Relaxed structures from a DFT study of an adlayer of NH on Mo/N-terminated β-Mo2N(001)

They can include metastable forms and reference structures, such as a clean host or a free molecule. Learned potentials proposed many of the starting structures, and made any amorphous part.

A slab (H14Mo72N50), relaxed in rev-vdW-DF2 with the first 72 atoms held:
136
Lattice="12.0037 0 0 -3.0009 9.0027 0 0 0 27.5" pbc="T T F"
Mo 1.511 1.5 6
Mo 7.512 1.5 6
Mo -1.49 4.501 6
Mo 4.511 4.501 6
Mo 1.51 7.502 6
Mo 7.512 7.502 6
N 0.01 0 6.094
N 6.012 0 6.094
N 3.011 3.001 6.094
N 9.013 3.001 6.094
N 0.01 6.002 6.094
N 6.012 6.002 6.094
Mo 4.511 1.5 6.189
Mo 10.513 1.5 6.189
Mo 1.511 4.501 6.189
Mo 7.512 4.501 6.189
Mo -1.49 7.502 6.189
Mo 4.511 7.502 6.189
Mo 3.011 0 7.997
Mo 9.013 0 7.997
Mo 0.01 3.001 7.997
Mo 6.012 3.001 7.997
Mo 3.011 6.002 7.997
Mo 9.013 6.002 7.997
N 1.511 1.5 8.091
N 7.512 1.5 8.091
N -1.49 4.501 8.091
N 4.511 4.501 8.091
N 1.51 7.502 8.091
N 7.512 7.502 8.091
Mo 0.01 0 8.185
Mo 6.012 0 8.185
Mo 3.011 3.001 8.185
Mo 9.013 3.001 8.185
Mo 0.01 6.002 8.185
Mo 6.012 6.002 8.185
Mo 4.511 1.5 9.993
Mo 10.513 1.5 9.993
Mo 1.511 4.501 9.993
Mo 7.512 4.501 9.993
Mo -1.49 7.502 9.993
Mo 4.511 7.502 9.993
N 3.011 0 10.088
N 9.013 0 10.088
N 0.01 3.001 10.088
N 6.012 3.001 10.088
N 3.011 6.002 10.088
N 9.013 6.002 10.088
Mo 1.511 1.5 10.182
Mo 7.512 1.5 10.182
Mo -1.49 4.501 10.182
Mo 4.511 4.501 10.182
Mo 1.51 7.502 10.182
Mo 7.512 7.502 10.182
Mo 0.01 0 11.99
Mo 6.012 0 11.99
Mo 3.011 3.001 11.99
Mo 9.013 3.001 11.99
Mo 0.01 6.002 11.99
Mo 6.012 6.002 11.99
N 4.511 1.5 12.084
N 10.513 1.5 12.084
N 1.511 4.501 12.084
N 7.512 4.501 12.084
N -1.49 7.502 12.084
N 4.511 7.502 12.084
Mo 3.011 0 12.178
Mo 9.013 0 12.178
Mo 0.01 3.001 12.178
Mo 6.012 3.001 12.178
Mo 3.011 6.002 12.178
Mo 9.013 6.002 12.178
Mo 7.524 7.507 13.943
Mo 1.49 1.502 14.013
N 3.021 2.994 13.996
N 8.989 2.966 14.049
Mo -1.47 4.497 13.981
Mo 4.516 4.518 13.981
Mo 1.473 7.512 13.99
N -0.003 6.008 14.116
N 6.002 6.025 14.114
Mo -1.464 7.508 14.088
Mo 4.517 7.599 14.145
N -2.974 8.963 14.121
Mo 4.463 1.38 14.17
Mo 10.53 1.384 14.183
Mo 1.426 4.491 14.165
Mo 7.513 4.472 14.193
N 2.991 8.973 14.162
Mo 7.49 1.513 14.255
Mo -0.022 3.007 15.936
Mo 2.999 0.088 16.012
Mo 2.909 3.004 15.983
N 4.499 4.585 16.041
N 1.46 1.485 16.07
Mo 9.261 2.852 16.051
N -1.461 4.552 16.063
N 1.512 7.389 16.109
N 7.687 7.564 16.055
Mo 9.325 0.166 16.209
N -1.375 7.444 16.25
N 4.774 7.629 16.221
N 6.856 1.468 16.311
N 7.543 4.285 16.426
Mo 8.899 5.899 16.413
Mo 6.252 6.02 16.377
Mo 2.817 5.727 16.513
Mo 11.923 0.21 16.609
Mo 0.173 5.808 16.594
Mo 5.433 2.872 16.715
Mo 5.441 0.092 16.824
N 8.019 1.507 17.109
N 10.541 1.656 17.238
N 1.5 4.12 17.185
H 4.378 7.699 17.179
H -1.487 7.541 17.286
N 3.94 1.484 17.351
H 7.413 3.876 17.372
H 7.776 1.547 18.113
N 6.061 6.093 18.143
H 1.522 4.016 18.215
N 8.86 6.002 18.18
H 10.413 1.712 18.261
N -0.021 6.043 18.331
N 3.109 5.993 18.253
N -2.758 8.967 18.344
H 3.704 1.506 18.357
N 5.712 3.16 18.462
N 2.768 8.914 18.568
H 5.287 6.213 18.813
H 8.08 5.938 18.869
H 2.635 5.862 19.162
H -0.06 0.243 19.285
H 0.296 5.765 19.27
H 5.327 2.99 19.401
H 5.356 0.19 19.471

A slab (H16Mo72N52), relaxed in rev-vdW-DF2 with the first 72 atoms held:
140
Lattice="12.0037 0 0 -3.0009 9.0027 0 0 0 27.5" pbc="T T F"
Mo 1.511 1.5 6
Mo 7.512 1.5 6
Mo -1.49 4.501 6
Mo 4.511 4.501 6
Mo 1.51 7.502 6
Mo 7.512 7.502 6
N 0.01 0 6.094
N 6.012 0 6.094
N 3.011 3.001 6.094
N 9.013 3.001 6.094
N 0.01 6.002 6.094
N 6.012 6.002 6.094
Mo 4.511 1.5 6.189
Mo 10.513 1.5 6.189
Mo 1.511 4.501 6.189
Mo 7.512 4.501 6.189
Mo -1.49 7.502 6.189
Mo 4.511 7.502 6.189
Mo 3.011 0 7.997
Mo 9.013 0 7.997
Mo 0.01 3.001 7.997
Mo 6.012 3.001 7.997
Mo 3.011 6.002 7.997
Mo 9.013 6.002 7.997
N 1.511 1.5 8.091
N 7.512 1.5 8.091
N -1.49 4.501 8.091
N 4.511 4.501 8.091
N 1.51 7.502 8.091
N 7.512 7.502 8.091
Mo 0.01 0 8.185
Mo 6.012 0 8.185
Mo 3.011 3.001 8.185
Mo 9.013 3.001 8.185
Mo 0.01 6.002 8.185
Mo 6.012 6.002 8.185
Mo 4.511 1.5 9.993
Mo 10.513 1.5 9.993
Mo 1.511 4.501 9.993
Mo 7.512 4.501 9.993
Mo -1.49 7.502 9.993
Mo 4.511 7.502 9.993
N 3.011 0 10.088
N 9.013 0 10.088
N 0.01 3.001 10.088
N 6.012 3.001 10.088
N 3.011 6.002 10.088
N 9.013 6.002 10.088
Mo 1.511 1.5 10.182
Mo 7.512 1.5 10.182
Mo -1.49 4.501 10.182
Mo 4.511 4.501 10.182
Mo 1.51 7.502 10.182
Mo 7.512 7.502 10.182
Mo 0.01 0 11.99
Mo 6.012 0 11.99
Mo 3.011 3.001 11.99
Mo 9.013 3.001 11.99
Mo 0.01 6.002 11.99
Mo 6.012 6.002 11.99
N 4.511 1.5 12.084
N 10.513 1.5 12.084
N 1.511 4.501 12.084
N 7.512 4.501 12.084
N -1.49 7.502 12.084
N 4.511 7.502 12.084
Mo 3.011 0 12.178
Mo 9.013 0 12.178
Mo 0.01 3.001 12.178
Mo 6.012 3.001 12.178
Mo 3.011 6.002 12.178
Mo 9.013 6.002 12.178
Mo 7.533 1.509 13.941
Mo 4.493 4.501 13.896
Mo 1.473 7.508 13.916
Mo -1.478 4.483 13.959
Mo 7.486 7.492 13.96
N 8.989 8.993 13.986
N 5.963 0.045 14.072
Mo 1.481 1.516 14.059
Mo 4.471 1.51 14.139
N 2.994 3.017 14.138
N 8.991 3.022 14.124
Mo 1.504 4.494 14.111
N 0.018 5.987 14.111
N 5.948 6.04 14.057
Mo 10.536 1.576 14.155
Mo 7.464 4.524 14.216
Mo -1.47 7.461 14.152
Mo 4.459 7.549 14.193
Mo -2.934 8.976 15.949
N 7.602 1.458 16.028
N 4.436 4.488 15.986
N 1.403 7.485 16.031
N 7.508 7.505 16.038
N 1.477 1.526 16.149
Mo -0.121 2.88 16.072
N -1.506 4.52 16.061
Mo 6.046 3.083 16.243
N 1.367 4.431 16.238
N 4.53 1.413 16.338
Mo 6.086 5.724 16.321
Mo 3.022 6.138 16.254
Mo 3.064 8.751 16.338
N 7.709 4.328 16.41
Mo 9.111 6.139 16.408
N 4.69 7.455 16.392
Mo 9.236 0.165 16.475
Mo 9.226 2.807 16.507
Mo 2.989 2.912 16.478
Mo -0.255 6.187 16.503
Mo -0.075 8.991 16.453
N 10.897 1.366 17.135
N -1.672 7.695 17.146
H 4.908 1.503 17.323
H 1.34 4.67 17.26
H 7.874 4.513 17.432
H 4.994 7.409 17.399
N 6.038 2.924 18.044
N 2.939 6.026 18.035
N 6.072 5.865 18.096
N 3.121 8.952 18.112
H 10.96 1.457 18.165
N 3.047 3.105 18.191
N 8.9 5.865 18.223
N 0.055 6.005 18.24
H -1.667 7.793 18.177
N 3.124 0.014 18.271
N 8.997 0.015 18.258
N 9.257 3.016 18.289
H 3.885 0.508 18.771
H 6.606 3.234 18.845
H 9.011 3.87 18.831
H 6.629 5.677 18.94
H 3.152 6.622 18.851
H 3.835 8.876 18.856
H 9.325 0.658 19.004
H 9.469 6.281 18.978
H -0.057 6.604 19.078
H 3.207 3.377 19.163

A slab (H16Mo72N52), relaxed in rev-vdW-DF2 with the first 72 atoms held:
140
Lattice="12.0037 0 0 -3.0009 9.0027 0 0 0 27.5" pbc="T T F"
Mo 1.511 1.5 6
Mo 7.512 1.5 6
Mo -1.49 4.501 6
Mo 4.511 4.501 6
Mo 1.51 7.502 6
Mo 7.512 7.502 6
N 0.01 0 6.094
N 6.012 0 6.094
N 3.011 3.001 6.094
N 9.013 3.001 6.094
N 0.01 6.002 6.094
N 6.012 6.002 6.094
Mo 4.511 1.5 6.189
Mo 10.513 1.5 6.189
Mo 1.511 4.501 6.189
Mo 7.512 4.501 6.189
Mo -1.49 7.502 6.189
Mo 4.511 7.502 6.189
Mo 3.011 0 7.997
Mo 9.013 0 7.997
Mo 0.01 3.001 7.997
Mo 6.012 3.001 7.997
Mo 3.011 6.002 7.997
Mo 9.013 6.002 7.997
N 1.511 1.5 8.091
N 7.512 1.5 8.091
N -1.49 4.501 8.091
N 4.511 4.501 8.091
N 1.51 7.502 8.091
N 7.512 7.502 8.091
Mo 0.01 0 8.185
Mo 6.012 0 8.185
Mo 3.011 3.001 8.185
Mo 9.013 3.001 8.185
Mo 0.01 6.002 8.185
Mo 6.012 6.002 8.185
Mo 4.511 1.5 9.993
Mo 10.513 1.5 9.993
Mo 1.511 4.501 9.993
Mo 7.512 4.501 9.993
Mo -1.49 7.502 9.993
Mo 4.511 7.502 9.993
N 3.011 0 10.088
N 9.013 0 10.088
N 0.01 3.001 10.088
N 6.012 3.001 10.088
N 3.011 6.002 10.088
N 9.013 6.002 10.088
Mo 1.511 1.5 10.182
Mo 7.512 1.5 10.182
Mo -1.49 4.501 10.182
Mo 4.511 4.501 10.182
Mo 1.51 7.502 10.182
Mo 7.512 7.502 10.182
Mo 0.01 0 11.99
Mo 6.012 0 11.99
Mo 3.011 3.001 11.99
Mo 9.013 3.001 11.99
Mo 0.01 6.002 11.99
Mo 6.012 6.002 11.99
N 4.511 1.5 12.084
N 10.513 1.5 12.084
N 1.511 4.501 12.084
N 7.512 4.501 12.084
N -1.49 7.502 12.084
N 4.511 7.502 12.084
Mo 3.011 0 12.178
Mo 9.013 0 12.178
Mo 0.01 3.001 12.178
Mo 6.012 3.001 12.178
Mo 3.011 6.002 12.178
Mo 9.013 6.002 12.178
Mo 7.486 1.474 13.921
Mo -1.506 4.519 13.926
Mo 4.498 4.5 13.948
Mo 1.499 7.493 13.937
Mo 7.476 7.526 13.91
Mo 1.478 1.491 13.961
N 2.986 3.017 13.988
N 11.959 0.046 14.059
N 8.957 3.039 14.074
Mo 7.504 4.514 14.143
N -0.012 6.024 14.082
N 6.006 6.002 14.108
Mo 4.509 7.494 14.126
N 3.005 8.979 14.122
Mo 4.527 1.409 14.156
Mo 10.408 1.507 14.175
Mo 1.51 4.482 14.225
Mo -1.548 7.503 14.22
Mo 9.009 0.154 15.969
N 1.522 1.462 16.045
N 7.402 1.479 16.017
Mo 3.177 2.742 15.956
N 10.468 4.453 16.019
N 1.534 7.522 16.044
N 7.414 7.497 15.992
N 4.464 4.441 16.064
Mo 9.02 6.09 16.244
N 7.422 4.43 16.31
Mo 3.185 6.088 16.286
Mo 9.093 8.695 16.308
N 10.642 1.42 16.407
Mo 9.051 2.751 16.377
Mo 5.927 2.935 16.435
Mo 0.066 3.064 16.369
Mo 0.138 5.675 16.377
Mo 5.846 6.013 16.397
N -1.324 7.351 16.424
N 4.531 7.721 16.442
Mo 3.12 0.058 16.46
Mo 5.792 0.166 16.538
N 1.723 4.345 16.491
N 4.366 1.596 17.178
H 7.766 4.595 17.289
H 10.911 1.196 17.415
H 2.154 4.372 17.444
H -1.033 7.348 17.442
H 4.561 7.958 17.472
N 9.01 5.907 18.047
N 0.19 5.892 18.148
N 3.122 6.003 18.104
N 6.055 6.131 18.139
N 9.001 8.863 18.095
H 4.357 1.759 18.202
N 9.064 2.796 18.154
N 0.047 2.99 18.154
N 6.154 0.103 18.288
N 6.113 3.022 18.25
N -0.089 8.786 18.251
H 6.885 3.498 18.749
H 9.675 6.171 18.792
H 3.814 6.366 18.785
H 9.677 2.529 18.939
H 0.928 5.835 18.871
H -2.472 8.587 18.933
H 3.48 0.125 19.043
H 6.015 0.823 19.025
H 0.408 3.512 18.967
H 6.673 6.144 18.958

A slab (H16Mo72N52), relaxed in rev-vdW-DF2 with the first 72 atoms held:
140
Lattice="12.0037 0 0 -3.0009 9.0027 0 0 0 27.5" pbc="T T F"
Mo 1.511 1.5 6
Mo 7.512 1.5 6
Mo -1.49 4.501 6
Mo 4.511 4.501 6
Mo 1.51 7.502 6
Mo 7.512 7.502 6
N 0.01 0 6.094
N 6.012 0 6.094
N 3.011 3.001 6.094
N 9.013 3.001 6.094
N 0.01 6.002 6.094
N 6.012 6.002 6.094
Mo 4.511 1.5 6.189
Mo 10.513 1.5 6.189
Mo 1.511 4.501 6.189
Mo 7.512 4.501 6.189
Mo -1.49 7.502 6.189
Mo 4.511 7.502 6.189
Mo 3.011 0 7.997
Mo 9.013 0 7.997
Mo 0.01 3.001 7.997
Mo 6.012 3.001 7.997
Mo 3.011 6.002 7.997
Mo 9.013 6.002 7.997
N 1.511 1.5 8.091
N 7.512 1.5 8.091
N -1.49 4.501 8.091
N 4.511 4.501 8.091
N 1.51 7.502 8.091
N 7.512 7.502 8.091
Mo 0.01 0 8.185
Mo 6.012 0 8.185
Mo 3.011 3.001 8.185
Mo 9.013 3.001 8.185
Mo 0.01 6.002 8.185
Mo 6.012 6.002 8.185
Mo 4.511 1.5 9.993
Mo 10.513 1.5 9.993
Mo 1.511 4.501 9.993
Mo 7.512 4.501 9.993
Mo -1.49 7.502 9.993
Mo 4.511 7.502 9.993
N 3.011 0 10.088
N 9.013 0 10.088
N 0.01 3.001 10.088
N 6.012 3.001 10.088
N 3.011 6.002 10.088
N 9.013 6.002 10.088
Mo 1.511 1.5 10.182
Mo 7.512 1.5 10.182
Mo -1.49 4.501 10.182
Mo 4.511 4.501 10.182
Mo 1.51 7.502 10.182
Mo 7.512 7.502 10.182
Mo 0.01 0 11.99
Mo 6.012 0 11.99
Mo 3.011 3.001 11.99
Mo 9.013 3.001 11.99
Mo 0.01 6.002 11.99
Mo 6.012 6.002 11.99
N 4.511 1.5 12.084
N 10.513 1.5 12.084
N 1.511 4.501 12.084
N 7.512 4.501 12.084
N -1.49 7.502 12.084
N 4.511 7.502 12.084
Mo 3.011 0 12.178
Mo 9.013 0 12.178
Mo 0.01 3.001 12.178
Mo 6.012 3.001 12.178
Mo 3.011 6.002 12.178
Mo 9.013 6.002 12.178
Mo -1.502 4.527 13.923
Mo 4.499 4.526 13.923
Mo 1.496 1.476 14.012
Mo 7.498 1.476 14.012
Mo 1.488 7.524 13.963
Mo 7.49 7.524 13.963
N 5.966 0.032 14.088
N 11.968 0.032 14.088
Mo 4.4 1.57 14.114
Mo 10.402 1.57 14.114
N 2.941 3.06 14.097
N 8.943 3.06 14.097
Mo 1.461 4.477 14.14
Mo 7.463 4.477 14.141
N -0.016 6.012 14.129
N 5.986 6.012 14.129
Mo -1.439 7.571 14.188
Mo 4.563 7.57 14.188
N 4.47 1.275 16.148
N 10.472 1.276 16.148
N 1.507 1.496 16.099
N 7.509 1.496 16.099
N 4.444 4.557 16.068
N 10.446 4.557 16.068
N 1.521 7.444 16.055
N 7.522 7.444 16.055
Mo -0.063 8.883 16.066
Mo 5.939 8.883 16.066
Mo -0.116 2.978 16.331
Mo 5.886 2.978 16.331
N 1.414 4.516 16.29
N 7.416 4.516 16.29
Mo -2.896 8.908 16.335
Mo 3.105 8.908 16.335
Mo 3.225 2.86 16.423
Mo 9.227 2.86 16.423
Mo -0.093 6.1 16.479
Mo 5.908 6.1 16.479
Mo 3.193 6.203 16.484
Mo 9.196 6.204 16.484
N -1.408 7.697 17.164
N 4.593 7.697 17.164
H 1.758 4.53 17.273
H 7.76 4.531 17.272
N 0.059 2.919 18.127
N 6.061 2.919 18.127
N 5.723 0.074 18.244
N 11.725 0.075 18.244
N 3.193 2.94 18.192
N 9.195 2.94 18.192
N 9.066 5.882 18.25
H -1.304 7.717 18.194
H 4.698 7.717 18.193
N 3.065 5.882 18.25
N 0.089 5.998 18.264
N 6.09 5.998 18.264
H 5.206 0.886 18.593
H 11.21 0.889 18.593
H 0.906 2.963 18.724
H 6.908 2.961 18.725
H 0.812 5.545 18.844
H 6.812 5.545 18.844
H 3.923 2.924 18.929
H 9.925 2.924 18.93
H 3.83 5.95 18.956
H 9.83 5.951 18.957
H 2.951 8.404 18.98
H 8.953 8.406 18.98

A slab (H18Mo72N54), relaxed in rev-vdW-DF2 with the first 72 atoms held:
144
Lattice="12.0037 0 0 -3.0009 9.0027 0 0 0 27.5" pbc="T T F"
Mo 1.511 1.5 6
Mo 7.512 1.5 6
Mo -1.49 4.501 6
Mo 4.511 4.501 6
Mo 1.51 7.502 6
Mo 7.512 7.502 6
N 0.01 0 6.094
N 6.012 0 6.094
N 3.011 3.001 6.094
N 9.013 3.001 6.094
N 0.01 6.002 6.094
N 6.012 6.002 6.094
Mo 4.511 1.5 6.189
Mo 10.513 1.5 6.189
Mo 1.511 4.501 6.189
Mo 7.512 4.501 6.189
Mo -1.49 7.502 6.189
Mo 4.511 7.502 6.189
Mo 3.011 0 7.997
Mo 9.013 0 7.997
Mo 0.01 3.001 7.997
Mo 6.012 3.001 7.997
Mo 3.011 6.002 7.997
Mo 9.013 6.002 7.997
N 1.511 1.5 8.091
N 7.512 1.5 8.091
N -1.49 4.501 8.091
N 4.511 4.501 8.091
N 1.51 7.502 8.091
N 7.512 7.502 8.091
Mo 0.01 0 8.185
Mo 6.012 0 8.185
Mo 3.011 3.001 8.185
Mo 9.013 3.001 8.185
Mo 0.01 6.002 8.185
Mo 6.012 6.002 8.185
Mo 4.511 1.5 9.993
Mo 10.513 1.5 9.993
Mo 1.511 4.501 9.993
Mo 7.512 4.501 9.993
Mo -1.49 7.502 9.993
Mo 4.511 7.502 9.993
N 3.011 0 10.088
N 9.013 0 10.088
N 0.01 3.001 10.088
N 6.012 3.001 10.088
N 3.011 6.002 10.088
N 9.013 6.002 10.088
Mo 1.511 1.5 10.182
Mo 7.512 1.5 10.182
Mo -1.49 4.501 10.182
Mo 4.511 4.501 10.182
Mo 1.51 7.502 10.182
Mo 7.512 7.502 10.182
Mo 0.01 0 11.99
Mo 6.012 0 11.99
Mo 3.011 3.001 11.99
Mo 9.013 3.001 11.99
Mo 0.01 6.002 11.99
Mo 6.012 6.002 11.99
N 4.511 1.5 12.084
N 10.513 1.5 12.084
N 1.511 4.501 12.084
N 7.512 4.501 12.084
N -1.49 7.502 12.084
N 4.511 7.502 12.084
Mo 3.011 0 12.178
Mo 9.013 0 12.178
Mo 0.01 3.001 12.178
Mo 6.012 3.001 12.178
Mo 3.011 6.002 12.178
Mo 9.013 6.002 12.178
Mo 1.484 1.494 13.885
Mo 7.486 1.494 13.885
Mo 4.486 4.495 13.885
Mo 10.488 4.495 13.886
Mo 1.485 7.495 13.885
Mo 7.487 7.496 13.885
N 5.954 0.037 14.056
N 11.956 0.037 14.056
N 2.954 3.038 14.056
N 8.955 3.038 14.056
N -0.048 6.039 14.055
N 5.954 6.039 14.055
Mo 4.448 1.508 14.198
Mo 10.451 1.509 14.199
Mo 1.448 4.51 14.199
Mo 7.45 4.51 14.199
Mo -1.553 7.511 14.198
Mo 4.449 7.51 14.199
N 1.474 1.463 15.969
N 7.476 1.463 15.97
N 4.476 4.463 15.97
N 10.477 4.464 15.97
N 1.475 7.464 15.969
N 7.476 7.465 15.969
Mo 3.058 0.08 16.26
Mo 9.061 0.079 16.264
Mo 3.116 2.745 16.329
Mo 9.117 2.745 16.328
Mo 0.058 3.081 16.264
Mo 6.06 3.08 16.265
Mo 0.115 5.746 16.329
Mo 6.117 5.746 16.327
Mo 3.059 6.081 16.262
Mo 9.06 6.082 16.263
Mo -2.886 8.747 16.328
Mo 3.116 8.747 16.328
N 4.68 1.394 16.433
N 10.682 1.394 16.434
N 1.68 4.394 16.434
N 7.681 4.395 16.433
N -1.322 7.395 16.432
N 4.68 7.395 16.433
H 5.008 1.366 17.436
H 11.013 1.371 17.436
H 2.01 4.372 17.437
H 8.012 4.371 17.436
H -0.99 7.374 17.434
H 5.01 7.369 17.437
N 0.105 2.947 18.065
N 3.156 2.913 18.109
N 6.108 2.946 18.066
N 9.159 2.916 18.109
N 0.16 5.919 18.109
N 3.106 5.947 18.065
N 6.157 5.916 18.109
N 9.107 5.95 18.065
N -2.843 8.918 18.109
N 0.103 8.946 18.063
N 3.157 8.917 18.109
N 6.107 8.948 18.066
H 3.787 0.258 18.773
H 9.787 0.261 18.777
H 0.785 3.261 18.778
H 6.791 3.256 18.778
H 3.791 6.259 18.774
H 9.785 6.269 18.777
H 3.828 2.723 18.87
H 9.835 2.728 18.866
H 0.843 5.738 18.863
H 6.833 5.726 18.866
H -2.165 8.733 18.866
H 3.83 8.729 18.869

A slab (H19Mo72N55), relaxed in rev-vdW-DF2 with the first 72 atoms held:
146
Lattice="12.0037 0 0 -3.0009 9.0027 0 0 0 27.5" pbc="T T F"
Mo 1.511 1.5 6
Mo 7.512 1.5 6
Mo -1.49 4.501 6
Mo 4.511 4.501 6
Mo 1.51 7.502 6
Mo 7.512 7.502 6
N 0.01 0 6.094
N 6.012 0 6.094
N 3.011 3.001 6.094
N 9.013 3.001 6.094
N 0.01 6.002 6.094
N 6.012 6.002 6.094
Mo 4.511 1.5 6.189
Mo 10.513 1.5 6.189
Mo 1.511 4.501 6.189
Mo 7.512 4.501 6.189
Mo -1.49 7.502 6.189
Mo 4.511 7.502 6.189
Mo 3.011 0 7.997
Mo 9.013 0 7.997
Mo 0.01 3.001 7.997
Mo 6.012 3.001 7.997
Mo 3.011 6.002 7.997
Mo 9.013 6.002 7.997
N 1.511 1.5 8.091
N 7.512 1.5 8.091
N -1.49 4.501 8.091
N 4.511 4.501 8.091
N 1.51 7.502 8.091
N 7.512 7.502 8.091
Mo 0.01 0 8.185
Mo 6.012 0 8.185
Mo 3.011 3.001 8.185
Mo 9.013 3.001 8.185
Mo 0.01 6.002 8.185
Mo 6.012 6.002 8.185
Mo 4.511 1.5 9.993
Mo 10.513 1.5 9.993
Mo 1.511 4.501 9.993
Mo 7.512 4.501 9.993
Mo -1.49 7.502 9.993
Mo 4.511 7.502 9.993
N 3.011 0 10.088
N 9.013 0 10.088
N 0.01 3.001 10.088
N 6.012 3.001 10.088
N 3.011 6.002 10.088
N 9.013 6.002 10.088
Mo 1.511 1.5 10.182
Mo 7.512 1.5 10.182
Mo -1.49 4.501 10.182
Mo 4.511 4.501 10.182
Mo 1.51 7.502 10.182
Mo 7.512 7.502 10.182
Mo 0.01 0 11.99
Mo 6.012 0 11.99
Mo 3.011 3.001 11.99
Mo 9.013 3.001 11.99
Mo 0.01 6.002 11.99
Mo 6.012 6.002 11.99
N 4.511 1.5 12.084
N 10.513 1.5 12.084
N 1.511 4.501 12.084
N 7.512 4.501 12.084
N -1.49 7.502 12.084
N 4.511 7.502 12.084
Mo 3.011 0 12.178
Mo 9.013 0 12.178
Mo 0.01 3.001 12.178
Mo 6.012 3.001 12.178
Mo 3.011 6.002 12.178
Mo 9.013 6.002 12.178
Mo -1.478 4.523 13.944
Mo 4.496 4.52 13.95
Mo 1.455 7.486 13.929
Mo 1.519 1.457 13.969
Mo 7.543 1.468 13.971
N 3.067 2.936 14.049
Mo 7.508 7.479 13.968
Mo 10.5 1.393 14.11
N 9.051 2.982 14.087
Mo 7.522 4.455 14.136
N 0.011 5.98 14.079
Mo -1.47 7.506 14.128
N 3.058 8.936 14.053
N -2.983 8.966 14.114
Mo 4.565 1.428 14.181
Mo 1.527 4.451 14.198
N 6.043 5.951 14.182
Mo 4.532 7.406 14.155
N 7.581 1.377 16.036
N 4.16 4.576 15.985
Mo 3.044 0.028 16.064
N 1.399 1.421 16.079
N -1.449 4.493 16.061
Mo 2.864 6.129 16.102
N 1.351 7.518 16.052
N 7.691 7.494 16.053
N 10.539 1.635 16.166
Mo 2.679 3.098 16.244
N -1.528 7.633 16.182
Mo 6.144 8.995 16.172
Mo 8.928 3.097 16.329
N 1.333 4.706 16.252
Mo 2.889 8.98 16.323
N 4.532 1.609 16.381
N 4.635 7.322 16.4
Mo 0.089 3.07 16.467
Mo 9.162 5.994 16.451
Mo 11.847 0.073 16.597
Mo 6.397 2.942 16.738
Mo -0.11 6.118 16.808
N 5.101 4.571 16.999
Mo 6.389 6.222 17.07
N 7.679 4.542 17.224
H 4.345 1.968 17.357
H 4.441 7.721 17.354
H 4.562 4.538 17.889
N 8.894 0.222 18.135
N 2.975 3.057 18.061
N 2.97 6.011 18.121
N 3.015 8.928 18.11
N 0.122 3.11 18.23
H 7.849 4.557 18.241
N 11.849 0.034 18.325
N 2.952 0.18 18.285
N 9.35 3.006 18.283
N 9.328 6.061 18.281
H 8.69 1.142 18.54
H 2.926 1.197 18.528
H 10.207 2.494 18.522
N 6.468 2.591 18.484
N 0.073 6.193 18.459
H 2.083 5.852 18.611
N 6.348 6.536 18.698
H 3.505 6.701 18.661
H -0.892 8.734 18.654
H 0.782 8.739 18.697
H 6.01 0.687 18.819
H 2.707 3.702 18.818
H 9.411 3.924 18.762
H -2.074 6.69 18.829
H 6.039 8.485 18.829
H 0.506 3.568 19.066
H 7.174 2.839 19.206
H 11.507 0.025 19.289
